Relaxed crystal structures

Y2Zr5N8 (C2/m), relaxed in r2SCAN:
{"group": "C2/m", "cell": {"a": 11.509, "b": 6.545, "c": 6.578, "beta": 126}, "sites": [["Zr", "2a", 0, 0, 0], ["Zr", "2b", 0, 0.5, 0], ["Zr", "2c", 0, 0, 0.5], ["Y", "4e", 0.25, 0.25, 0], ["Zr", "4f", 0.25, 0.25, 0.5], ["N", "4i", 0.2346, 0, 0.2513], ["N", "4i", 0.2502, 0, 0.7395], ["N", "8j", 0.0068, 0.2383, 0.2448]]}

Zr4Ta4N11 (C2/m), relaxed in r2SCAN:
{"group": "C2/m", "cell": {"a": 10.332, "b": 9.634, "c": 5.337, "beta": 97.37}, "sites": [["Ta", "4i", 0.1432, 0, 0.4882], ["Ta", "4i", 0.3635, 0, 0.1548], ["Zr", "8j", 0.3847, 0.1929, 0.662], ["N", "8j", 0.2484, 0.3553, 0.6988], ["N", "4h", 0, 0.1522, 0.5], ["N", "4i", 0.2629, 0, 0.7911], ["N", "4g", 0, 0.3584, 0], ["N", "2d", 0, 0.5, 0.5]]}

Zr2TaN4 (C2/m), relaxed in r2SCAN:
{"group": "C2/m", "cell": {"a": 10.239, "b": 3.177, "c": 5.677, "beta": 106.63}, "sites": [["Ta", "2d", 0, 0.5, 0.5], ["Zr", "4i", 0.283, 0, 0.7756], ["N", "4i", 0.1178, 0, 0.392], ["N", "4i", 0.3547, 0, 0.1648]]}

Zr4Ta4N11 (C2/m), relaxed in r2SCAN:
{"group": "C2/m", "cell": {"a": 16.96, "b": 3.164, "c": 11.086, "beta": 114.83}, "sites": [["Ta", "4i", 0.7737, 0, 0.8945], ["Ta", "4i", 0.0904, 0, 0.7176], ["Zr", "4i", 0.2686, 0, 0.641], ["Zr", "4i", 0.4169, 0, 0.5474], ["N", "4i", 0.1831, 0, 0.9082], ["N", "4i", 0.3283, 0, 0.8536], ["N", "4i", 0.5286, 0, 0.7357], ["N", "4i", 0.6777, 0, 0.6772], ["N", "4i", 0.8342, 0, 0.577], ["N", "2c", 0, 0, 0.5]]}

ScTa3N6 (P1), relaxed in r2SCAN:
{"group": "P1", "cell": {"a": 6.735, "b": 6.853, "c": 6.786, "alpha": 105.59, "beta": 107.1, "gamma": 107.67}, "sites": [["Sc", "1a", 0.5, 0.5, 0.5], ["Sc", "1a", 0.898, 0.9714, 0.6814], ["Ta", "1a", 0.7961, 0.657, 0.214], ["Ta", "1a", 0.2757, 0.4319, 0.8604], ["Ta", "1a", 0.4065, 0.8538, 0.2649], ["Ta", "1a", 0.6282, 0.234, 0.7977], ["Ta", "1a", 0.8397, 0.2834, 0.4095], ["Ta", "1a", 0.2368, 0.7829, 0.6487], ["N", "1a", 0.7618, 0.3115, 0.1224], ["N", "1a", 0.2948, 0.7739, 0.9479], ["N", "1a", 0.1226, 0.7754, 0.3058], ["N", "1a", 0.9405, 0.2974, 0.7785], ["N", "1a", 0.7867, 0.9624, 0.3395], ["N", "1a", 0.2722, 0.1141, 0.7659], ["N", "1a", 0.4327, 0.5517, 0.1952], ["N", "1a", 0.6184, 0.533, 0.8693], ["N", "1a", 0.1889, 0.4539, 0.5431], ["N", "1a", 0.864, 0.6392, 0.5308], ["N", "1a", 0.5325, 0.1993, 0.438], ["N", "1a", 0.5504, 0.8847, 0.6473]]}

ZrTa3N6 (P1), relaxed in r2SCAN:
{"group": "P1", "cell": {"a": 6.771, "b": 6.855, "c": 6.793, "alpha": 105.8, "beta": 107.24, "gamma": 107.33}, "sites": [["Zr", "1a", 0.5, 0.5, 0.5], ["Zr", "1a", 0.8985, 0.9651, 0.6653], ["Ta", "1a", 0.7912, 0.6371, 0.1899], ["Ta", "1a", 0.2699, 0.4139, 0.8466], ["Ta", "1a", 0.405, 0.8432, 0.2528], ["Ta", "1a", 0.6177, 0.2099, 0.7805], ["Ta", "1a", 0.8387, 0.2901, 0.4064], ["Ta", "1a", 0.2313, 0.7736, 0.6378], ["N", "1a", 0.7509, 0.2969, 0.1099], ["N", "1a", 0.2966, 0.7663, 0.9378], ["N", "1a", 0.1206, 0.7591, 0.2963], ["N", "1a", 0.9386, 0.3055, 0.7768], ["N", "1a", 0.7804, 0.9498, 0.3374], ["N", "1a", 0.2679, 0.1067, 0.7549], ["N", "1a", 0.4332, 0.5361, 0.1847], ["N", "1a", 0.6254, 0.5369, 0.8609], ["N", "1a", 0.1843, 0.4283, 0.5273], ["N", "1a", 0.8618, 0.6193, 0.5254], ["N", "1a", 0.5229, 0.1849, 0.4307], ["N", "1a", 0.5537, 0.8671, 0.6399]]}

Zr5Ta3N11 (Cm), relaxed in r2SCAN:
{"group": "Cm", "cell": {"a": 10.394, "b": 9.592, "c": 5.468, "beta": 97.47}, "sites": [["Ta", "2a", 0.142, 0, 0.488], ["Ta", "2a", 0.8524, 0, 0.5031], ["Ta", "2a", 0.36, 0, 0.1466], ["Zr", "2a", 0.6335, 0, 0.8464], ["Zr", "4b", 0.3816, 0.1892, 0.659], ["Zr", "4b", 0.6113, 0.1904, 0.3327], ["N", "4b", 0.2506, 0.355, 0.6756], ["N", "4b", 0.7447, 0.3579, 0.3007], ["N", "4b", -0.0012, 0.1512, 0.4985], ["N", "2a", 0.2608, 0, 0.7865], ["N", "2a", 0.7323, 0, 0.2122], ["N", "4b", 0.9907, 0.3542, 0.001], ["N", "2a", 0.9926, 0.5, 0.4866]]}

Zr4Ta4N11 (C2/m), relaxed in r2SCAN:
{"group": "C2/m", "cell": {"a": 10.531, "b": 3.143, "c": 14.529, "beta": 94.99}, "sites": [["Ta", "4i", 0.2868, 0, 0.9151], ["Ta", "4i", 0.3792, 0, 0.5426], ["Zr", "4i", 0.5331, 0, 0.8195], ["Zr", "4i", 0.7849, 0, 0.714], ["N", "4i", 0.6576, 0, 0.9494], ["N", "4i", 0.8978, 0, 0.8633], ["N", "4i", 0.1736, 0, 0.7807], ["N", "4i", 0.4203, 0, 0.6843], ["N", "4i", 0.7461, 0, 0.5736], ["N", "2c", 0, 0, 0.5]]}

Zr4Ta4N11 (P-1), relaxed in r2SCAN:
{"group": "P-1", "cell": {"a": 7.004, "b": 6.769, "c": 6.492, "alpha": 117.46, "beta": 78.51, "gamma": 106.16}, "sites": [["Ta", "2i", 0.011, 0.2582, 0.8268], ["Ta", "2i", 0.6847, 0.919, 0.5428], ["Zr", "2i", 0.6692, 0.4512, 0.7925], ["Zr", "2i", 0.3284, 0.6487, 0.7409], ["N", "2i", 0.704, 0.167, 0.8855], ["N", "2i", 0.3323, 0.3504, 0.8228], ["N", "2i", -0.0006, 0.5249, 0.7967], ["N", "2i", 0.651, 0.6626, 0.6443], ["N", "2i", 0.3583, 0.8381, 0.5521], ["N", "1b", 0, 0, 0.5]]}

Zr4Ta4N11 (P-1), relaxed in r2SCAN:
{"group": "P-1", "cell": {"a": 7.091, "b": 6.956, "c": 6.342, "alpha": 117.17, "beta": 76.01, "gamma": 107.11}, "sites": [["Ta", "2i", 0.0089, 0.2617, 0.8306], ["Zr", "2i", 0.6778, 0.9266, 0.5489], ["Zr", "2i", 0.6756, 0.4521, 0.7896], ["Ta", "2i", 0.3331, 0.629, 0.7336], ["N", "2i", 0.7006, 0.1875, 0.9117], ["N", "2i", 0.3293, 0.3518, 0.8243], ["N", "2i", 0.008, 0.5176, 0.7842], ["N", "2i", 0.6365, 0.6532, 0.6499], ["N", "2i", 0.3453, 0.8181, 0.5685], ["N", "1b", 0, 0, 0.5]]}
